Relaxed structures: Cmcm ZrSi2(010) on Pnma Ca3SiO(100)

9 cells of ZrSi2(010) on 2 of Ca3SiO(100), with [100] along [01-1]; the film is strained by +4.1% and −1.3% in the plane and −1.0% along its normal. The learned potential PET-MAD placed the film on the substrate, for up to three pairs of terminations. DFT then relaxed up to 6 Å on each side of the interface, with the rest of the substrate held and the rest of the film rigid, and the same atoms of each slab alone.

The strained slab of Cmcm ZrSi2(010) alone (72 Si and 36 Zr atoms), relaxed in r2SCAN+rVV10:
108
Lattice="6.652 9.3745 0 -6.652 9.3745 0 0 0 25.6" pbc="T T F"
Si 0.033 2.73 6.596
Si -2.923 4.813 6.596
Si -0.336 5.334 6.64
Si 2.251 5.854 6.596
Si -3.292 7.418 6.64
Si -0.706 7.938 6.596
Si 1.882 8.459 6.64
Si 4.468 8.979 6.596
Si -6.248 9.501 6.64
Si -3.662 10.021 6.596
Si -1.075 10.542 6.64
Si 1.512 11.062 6.596
Si 4.099 11.584 6.64
Si -4.031 12.626 6.64
Si -1.445 13.146 6.596
Si 1.143 13.667 6.64
Si -1.814 15.751 6.64
Si 0.773 16.27 6.596
Zr -1.444 3.772 8.859
Zr 0.773 6.896 8.859
Zr -2.184 8.98 8.859
Zr 2.99 10.021 8.859
Zr -5.14 11.063 8.859
Zr 0.034 12.104 8.859
Zr -2.923 14.188 8.859
Zr 2.251 15.229 8.859
Zr -0.705 17.312 8.859
Si 1.142 4.292 9.472
Si -1.814 6.376 9.472
Si 3.36 7.417 9.472
Si -4.771 8.459 9.472
Si 0.403 9.5 9.472
Si 5.577 10.542 9.472
Si -2.553 11.584 9.472
Si 2.621 12.625 9.472
Si -0.336 14.709 9.472
Si -0.336 5.334 11.091
Si -3.293 7.417 11.091
Si 1.881 8.459 11.091
Si -6.249 9.5 11.091
Si -1.075 10.542 11.091
Si 4.098 11.583 11.091
Si -4.032 12.625 11.091
Si 1.142 13.666 11.091
Si -1.814 15.75 11.091
Zr 0.034 2.731 11.854
Zr -2.923 4.814 11.854
Zr 2.251 5.855 11.854
Zr -0.705 7.939 11.854
Zr 4.468 8.98 11.854
Zr -3.662 10.022 11.854
Zr 1.512 11.063 11.854
Zr -1.444 13.147 11.854
Zr 0.773 16.271 11.854
Si -1.444 3.774 13.992
Si 1.143 4.292 13.966
Si -1.814 6.375 13.966
Si 0.773 6.899 13.992
Si 3.36 7.416 13.966
Si -4.77 8.458 13.966
Si -2.183 8.982 13.992
Si 0.403 9.5 13.966
Si 2.99 10.024 13.992
Si 5.577 10.541 13.966
Si -5.14 11.065 13.992
Si -2.553 11.583 13.966
Si 0.034 12.107 13.992
Si 2.621 12.624 13.966
Si -2.922 14.19 13.992
Si -0.336 14.708 13.966
Si 2.251 15.232 13.992
Si -0.705 17.315 13.992
Zr -0.334 5.335 16.08
Zr -3.291 7.419 16.08
Zr 1.883 8.46 16.08
Zr -6.247 9.502 16.08
Zr -1.073 10.543 16.08
Zr 4.1 11.585 16.08
Zr -4.03 12.627 16.08
Zr 1.144 13.668 16.08
Zr -1.812 15.751 16.08
Si 0.035 2.732 16.962
Si -2.921 4.816 16.962
Si 2.253 5.857 16.962
Si -0.704 7.941 16.962
Si 4.47 8.982 16.962
Si -3.66 10.024 16.962
Si 1.514 11.065 16.962
Si -1.443 13.149 16.962
Si 0.774 16.273 16.962
Si -1.445 3.774 18.669
Si 0.773 6.899 18.669
Si -2.184 8.982 18.669
Si 2.99 10.024 18.669
Si -5.14 11.065 18.669
Si 0.034 12.107 18.669
Si -2.923 14.19 18.669
Si 2.251 15.232 18.669
Si -0.705 17.315 18.669
Zr 1.145 4.295 18.95
Zr -1.812 6.379 18.95
Zr 3.362 7.42 18.95
Zr -4.768 8.462 18.95
Zr 0.406 9.503 18.95
Zr 5.58 10.545 18.95
Zr -2.551 11.587 18.95
Zr 2.623 12.628 18.95
Zr -0.333 14.711 18.95
